Relaxed surfaces of HgTi3N2 (P63/mmc)

Miller indices refer to the conventional cell with roughly a = 3.1 Å, c = 18.2 Å. A slab's termination, or an adsorbate's site, needn't be the most stable one. Unless it was free, the lattice is the bulk crystal's, which may come from another functional.

A (0001) slab with Hg beyond the crystal's formula (Hg3N4Ti6), relaxed in PBEsol:
13
Lattice="3.064 0 0 -1.532 2.6535 0 0 0 32.915" pbc="T T F"
Hg 0 0 7.381
Ti 1.532 0.884 9.687
N 0 1.769 10.657
Ti 0 0 11.906
N 1.532 0.884 13.132
Ti 0 1.769 14.119
Hg 0 0 16.457
Ti 0 1.769 18.796
N 1.532 0.884 19.783
Ti 0 0 21.009
N 0 1.769 22.258
Ti 1.532 0.884 23.228
Hg 0 0 25.534
